Relaxed surfaces of Ni6Sb2Mo2O17 (P-1)

Miller indices refer to the conventional cell with roughly a = 5.1 Å, b = 5.1 Å, c = 14.0 Å, alpha = 93.5°, beta = 83.0°, gamma = 120.0°. A slab's termination, or an adsorbate's site, needn't be the most stable one. Unless it was free, the lattice is the bulk crystal's, which may come from another functional.

A (001) slab (2 Mo, 6 Ni, 17 O and 2 Sb atoms), relaxed in r2SCAN+rVV10+U:
27
Lattice="5.0874 0 0 2.4637 4.4368 0 0 0 28.5034" pbc="T T F"
O 2.157 0.734 7.307
Mo 2.142 0.726 8.983
O 5.513 0.785 9.575
O 3 2.201 9.606
O 5.442 3.669 9.595
Ni 2.093 3.7 10.59
Ni 4.651 2.212 10.851
O 3.719 3.738 11.903
O 3.869 0.645 11.956
O 1.313 2.233 11.959
Sb 2.157 0.748 12.883
Ni 2.096 3.622 13.156
O 5.412 3.85 14.216
O 0.645 0.5 14.287
O 3.028 2.175 14.252
Ni 3.96 0.728 15.347
Sb 3.9 3.602 15.621
O 4.744 2.117 16.545
O 2.188 3.704 16.548
O 2.337 0.612 16.6
Ni 1.405 2.137 17.653
Ni 3.964 0.649 17.914
O 0.615 0.68 18.908
O 3.057 2.148 18.897
O 5.631 3.564 18.928
Mo 3.915 3.623 19.52
O 3.899 3.615 21.197

A (001) slab (4 Mo, 12 Ni, 34 O and 4 Sb atoms), relaxed in r2SCAN+rVV10+U with the first 30 atoms held:
54
Lattice="5.0874 0 0 2.4637 4.4368 0 0 0 42.4973" pbc="T T F"
O 5.411 3.848 14.216
O 0.646 0.501 14.288
O 3.028 2.175 14.252
Ni 3.96 0.727 15.346
Sb 3.9 3.602 15.621
O 4.741 2.114 16.543
O 2.186 3.707 16.545
O 2.341 0.612 16.598
Ni 1.405 2.137 17.637
Ni 3.963 0.649 17.922
O 0.634 0.672 18.89
O 3.05 2.168 18.879
O 5.616 3.548 18.911
Mo 3.914 3.621 19.523
O 3.894 3.616 21.213
O 3.959 0.69 21.284
Mo 3.939 0.684 22.974
O 2.237 0.758 23.586
O 4.803 2.138 23.619
O 2.132 3.634 23.607
Ni 3.89 3.657 24.575
Ni 1.361 2.169 24.86
O 5.512 3.694 25.899
O 0.58 0.599 25.952
O 3.112 2.191 25.954
Sb 3.953 0.704 26.877
Ni 3.893 3.579 27.151
O 4.825 2.131 28.246
O 2.12 3.805 28.21
O 2.442 0.458 28.282
O 2.157 0.734 7.307
Mo 2.142 0.726 8.983
O 5.513 0.785 9.575
O 3 2.201 9.606
O 5.442 3.669 9.595
Ni 2.093 3.7 10.59
Ni 4.651 2.212 10.851
O 3.719 3.738 11.903
O 3.869 0.645 11.956
O 1.313 2.233 11.959
Sb 2.157 0.748 12.883
Ni 2.096 3.622 13.156
Ni 0.669 0.685 29.341
Sb 5.696 3.558 29.615
O 1.453 2.073 30.539
O 3.984 3.661 30.542
O 4.134 0.569 30.594
Ni 3.202 2.094 31.647
Ni 0.673 0.606 31.908
O 2.411 0.636 32.902
O 4.854 2.104 32.891
O 2.34 3.52 32.922
Mo 5.711 3.579 33.514
O 5.696 3.572 35.19
